Relaxed crystal structures

TlAgO2 (R-3m), relaxed in r2SCAN:
{"group": "R-3m", "cell": {"a": 3.427, "c": 19.199}, "sites": [["Tl", "3a", 0, 0, 0], ["Ag", "3b", 0, 0, 0.5], ["O", "6c", 0, 0, 0.3921]]}
